Relaxed structures from a DFT study of interstitial Cl in amorphous InGaZnO4 of low density (4.75 g/cm³)

They can include metastable forms and reference structures, such as a clean host or a free molecule. Learned potentials proposed many of the starting structures, and made any amorphous part.

A periodic cell (ClGa24In24O96Zn24, charge -1), relaxed in r2SCAN:
169
Lattice="13.8357 0 0 0 13.8357 0 0 0 13.8357" pbc="T T T"
O 8.633 8.58 0.178
O 5.294 11.486 0.225
O 7.064 5.251 0.288
O 13.3 10.262 0.3
In 2.901 7.341 0.399
O 11.802 7.904 0.608
Zn 1.403 10.553 0.591
O 3.06 9.534 0.687
O 10.222 11.296 0.739
Zn 8.856 4.59 0.795
O 0.88 7.499 0.779
Ga 8.666 10.281 1.035
O 9.819 6.135 1.32
In 11.525 9.815 1.353
O 8.822 2.805 1.507
Zn 5.853 5.583 1.668
Zn 8.044 13.416 1.65
O 13.328 5.405 1.793
O 4.195 6.705 1.843
Zn 11.626 6.265 2.001
Zn 8.583 7.541 1.969
O 7.592 11.431 1.965
Ga 5.778 11.815 1.959
O 6.091 13.619 2.165
O 9.602 9.276 2.511
Zn 0.674 6.722 2.6
O 1.273 10.897 2.567
O 7.064 6.749 2.728
O 4.79 4.393 3.026
O 8.813 0.431 3.22
Ga 8.501 2.3 3.189
O 4.624 11.262 3.231
O 12.102 10.458 3.25
Ga 3.868 5.926 3.494
Ga 2.835 11.025 3.527
O 6.702 2.329 3.571
Ga 13.831 10.031 3.562
Ga 5.999 0.637 3.754
O 0.197 8.21 3.779
O 11.249 6.793 3.852
O 2.135 6.258 4.052
In 10.341 10.12 4.341
O 4.439 1.371 4.351
Ga 5.12 3.182 4.382
O 3.134 9.408 4.38
Ga 6.629 7.006 4.466
O 9.247 3.125 4.716
O 6.502 8.8 4.754
Zn 4.931 9.884 4.809
O 2.404 12.344 4.794
Ga 8.653 13.35 4.806
Zn 9.717 6.95 4.873
Zn 12.688 7.2 4.945
O 8.87 11.534 4.926
O 4.936 6.43 4.959
O 6.853 13.629 5.228
Zn 3.301 0.157 5.297
O 8.097 6.067 5.265
O 12.615 2.302 5.39
In 1.766 8.28 5.398
O 0.393 10.258 5.407
O 1.723 1.304 5.613
O 3.614 3.785 5.596
O 9.315 8.768 5.594
Zn 10.655 2.152 5.718
Ga 8.114 4.256 5.67
O 13.371 13.164 5.659
O 10.012 0.28 5.797
O 6.326 3.862 5.775
Zn 1.813 5.372 5.768
In 7.634 10.078 5.885
Ga 0.978 11.975 5.865
Ga 13.801 1.102 6.071
O 0.38 6.804 6.155
O 11.297 10.812 6.158
O 5.816 11.025 6.181
In 11.425 12.796 6.406
Ga 2.447 2.7 6.534
O 11.753 8.115 6.523
Zn 12.903 3.769 6.625
In 4.959 5.151 6.746
Ga 5.966 12.774 6.674
Zn 12.801 9.794 6.755
O 1.044 3.942 6.931
O 4.371 13.597 6.936
O 11.716 5.245 6.984
O 2.58 8.866 7.254
O 8.742 4.146 7.446
O 3.009 5.824 7.356
O 11.088 2.678 7.597
In 10.043 8.754 7.667
O 1.166 11.815 7.664
O 5.63 6.926 7.775
In 12.857 6.878 7.836
O 13.758 1.195 7.953
O 8.005 9.666 7.956
O 3.029 1.983 8.106
Ga 10.525 4.354 8.107
O 7.127 12.808 8.128
O 8.96 7.112 8.369
In 3.72 7.591 8.366
O 13.552 9.102 8.411
Zn 1.501 10.004 8.406
O 11.72 13.348 8.378
O 5.338 3.905 8.523
Zn 11.952 1.488 8.763
In 3.598 13.77 8.838
In 7.347 3.636 8.865
In 1.72 5.029 8.86
In 7.055 7.912 8.88
In 0.211 13.207 8.914
O 10.851 10.16 9.083
Zn 7.931 11.167 9.118
O 13.653 5.553 9.227
Ga 4.011 2.922 9.334
O 3.832 11.647 9.263
O 11.633 7.524 9.508
Ga 7.726 13.746 9.589
O 7.468 1.728 9.701
Ga 12.323 9.252 9.837
O 10.691 4.788 9.876
O 2.534 6.756 9.925
O 4.981 8.575 9.881
In 11.097 12.097 9.9
Ga 4.902 10.447 10.08
O 9.049 12.547 10.052
O 1.942 13.471 10.059
O 4.596 1.401 10.196
O 2.835 3.971 10.248
O 13.248 11.756 10.152
O 7.716 4.992 10.332
In 9.321 6.425 10.306
O 1.871 9.669 10.303
O 6.647 10.749 10.486
In 12.459 6.117 10.886
O 7.728 7.817 10.868
Cl 11.519 1.736 10.956
In 2.339 11.63 10.993
Ga 6.157 1.501 11.146
Ga 1.794 7.997 11.079
O 6.645 13.569 11.171
Ga 5.023 7.649 11.606
O 12.487 9.459 11.621
Zn 3.261 5.221 11.662
O 5.129 5.836 11.69
O 4.238 10.981 11.792
O 0.281 7.227 11.859
Zn 10.801 4.097 11.981
O 10.533 6.436 11.958
O 11.348 12.396 11.954
In 6.931 4.663 12.209
O 3.27 8.026 12.246
Zn 7.669 9.031 12.345
In 13.138 11.344 12.267
In 6.344 11.882 12.283
O 12.669 4.692 12.39
O 6.559 2.591 12.487
O 9.123 3.755 12.772
O 5.741 8.822 12.837
O 1.303 11.658 12.767
O 8.1 10.966 12.924
In 9.613 12.457 12.932
Zn 13.294 8.418 13.244
O 2.31 5.43 13.283
Ga 4.373 9.982 13.388
Zn 8.373 2.088 13.518
Zn 10.15 7.315 13.558
O 8.5 0.15 13.706
In 0.264 5.546 13.661

A periodic cell (ClGa24In24O96Zn24, charge -1), relaxed in HSE06:
169
Lattice="13.8357 0 0 0 13.8357 0 0 0 13.8357" pbc="T T T"
O 8.627 8.589 0.214
O 5.293 11.498 0.199
O 7.09 5.2 0.287
In 2.913 7.327 0.349
O 13.29 10.296 0.275
O 11.828 7.929 0.626
O 3.024 9.53 0.62
Zn 1.394 10.598 0.579
Zn 8.919 4.563 0.736
O 0.903 7.491 0.76
O 10.22 11.272 0.765
Ga 8.675 10.261 1.093
O 9.84 6.132 1.291
In 11.548 9.824 1.363
O 8.857 2.805 1.532
Zn 5.869 5.564 1.667
Zn 8.049 13.419 1.664
O 13.341 5.41 1.772
O 4.187 6.682 1.807
O 7.578 11.432 1.947
Ga 5.768 11.828 1.931
Zn 11.632 6.244 2.02
Zn 8.584 7.508 1.959
O 6.093 13.622 2.167
O 9.604 9.27 2.549
Zn 0.701 6.728 2.579
O 1.276 10.902 2.565
O 7.063 6.737 2.732
O 4.786 4.388 3.022
O 8.803 0.432 3.241
Ga 8.51 2.307 3.206
O 4.616 11.247 3.191
O 12.105 10.43 3.256
Ga 3.875 5.93 3.472
Ga 2.833 11.038 3.529
O 6.71 2.338 3.576
Ga 0.004 10.037 3.563
Ga 6.009 0.65 3.749
O 0.212 8.217 3.776
O 11.255 6.738 3.878
O 2.151 6.266 4.046
O 4.45 1.379 4.342
Ga 5.121 3.188 4.38
O 3.136 9.431 4.392
In 10.339 10.13 4.361
Ga 6.636 6.996 4.468
O 9.232 3.13 4.746
O 6.524 8.787 4.764
Zn 4.958 9.887 4.769
O 2.394 12.364 4.776
Ga 8.645 13.337 4.817
O 4.944 6.418 4.945
Zn 9.741 6.972 4.915
Zn 12.698 7.231 4.933
O 8.852 11.52 4.93
O 6.847 13.631 5.224
Zn 3.291 0.181 5.286
O 8.109 6.075 5.271
O 12.588 2.309 5.439
In 1.772 8.298 5.393
O 0.403 10.27 5.398
O 1.718 1.34 5.598
O 3.616 3.787 5.601
Ga 8.109 4.272 5.69
O 9.346 8.779 5.657
O 13.379 13.186 5.652
O 10.006 0.264 5.802
Zn 10.623 2.147 5.763
O 6.323 3.877 5.776
Zn 1.832 5.383 5.767
In 7.644 10.055 5.905
Ga 0.978 11.988 5.855
Ga 13.807 1.116 6.066
O 0.393 6.816 6.149
O 11.337 10.859 6.102
O 5.838 11.021 6.158
In 11.444 12.82 6.405
Ga 2.444 2.716 6.541
O 11.751 8.111 6.532
Zn 12.906 3.801 6.616
In 4.95 5.15 6.744
Zn 12.786 9.805 6.745
Ga 5.95 12.767 6.655
O 1.041 3.954 6.933
O 4.356 13.583 6.928
O 11.706 5.233 7.039
O 2.59 8.854 7.245
O 3.005 5.805 7.369
O 8.717 4.184 7.482
O 1.18 11.841 7.649
O 11.005 2.659 7.658
In 10.054 8.686 7.749
O 5.613 6.91 7.788
In 12.888 6.883 7.821
O 13.769 1.184 7.946
O 7.993 9.634 7.972
O 3.034 1.976 8.097
O 7.09 12.808 8.12
Ga 10.511 4.352 8.154
In 3.705 7.575 8.361
O 13.582 9.155 8.382
Zn 1.536 10.022 8.399
O 11.713 13.359 8.373
O 5.329 3.888 8.513
O 8.909 7.136 8.534
Zn 11.971 1.487 8.746
In 3.604 13.769 8.831
In 7.319 3.598 8.856
In 1.688 5.042 8.867
In 6.997 7.941 8.896
In 0.231 13.212 8.91
O 10.872 10.178 9.049
Zn 7.901 11.172 9.091
O 13.63 5.573 9.246
Ga 3.995 2.921 9.331
O 3.836 11.664 9.268
O 11.673 7.576 9.423
Ga 7.713 13.734 9.572
O 7.457 1.708 9.699
Ga 12.36 9.288 9.803
O 10.647 4.79 9.932
O 2.504 6.766 9.897
O 4.957 8.582 9.851
In 11.088 12.101 9.883
O 9.05 12.548 9.978
O 1.955 13.47 10.049
Ga 4.879 10.44 10.074
O 13.229 11.803 10.143
O 4.597 1.403 10.192
O 2.819 3.979 10.224
O 1.891 9.691 10.313
O 7.67 4.852 10.409
In 9.159 6.318 10.42
O 6.631 10.727 10.467
In 12.387 6.204 10.878
Cl 11.76 1.731 11.001
O 7.397 7.686 10.966
In 2.35 11.649 11.003
Ga 1.83 8.01 11.084
Ga 6.154 1.468 11.151
O 6.651 13.544 11.166
Zn 3.229 5.244 11.646
Ga 5.177 7.625 11.583
O 12.52 9.498 11.581
O 5.104 5.799 11.717
O 0.285 7.263 11.844
O 4.237 10.982 11.783
Zn 10.906 3.875 11.884
O 10.499 6.752 11.85
O 11.321 12.387 11.94
In 6.797 4.596 12.248
O 3.338 7.96 12.205
In 13.134 11.373 12.245
In 6.354 11.851 12.262
O 12.611 4.792 12.378
Zn 7.65 9.006 12.399
O 6.566 2.534 12.506
O 1.285 11.71 12.75
O 9.251 3.684 12.773
O 5.732 8.829 12.877
O 8.112 10.958 12.896
In 9.625 12.418 12.969
Zn 13.3 8.448 13.226
O 2.275 5.414 13.27
Ga 4.368 9.983 13.376
Zn 8.452 2.066 13.535
In 0.25 5.567 13.641
Zn 10.187 7.341 13.576
O 8.556 0.131 13.727
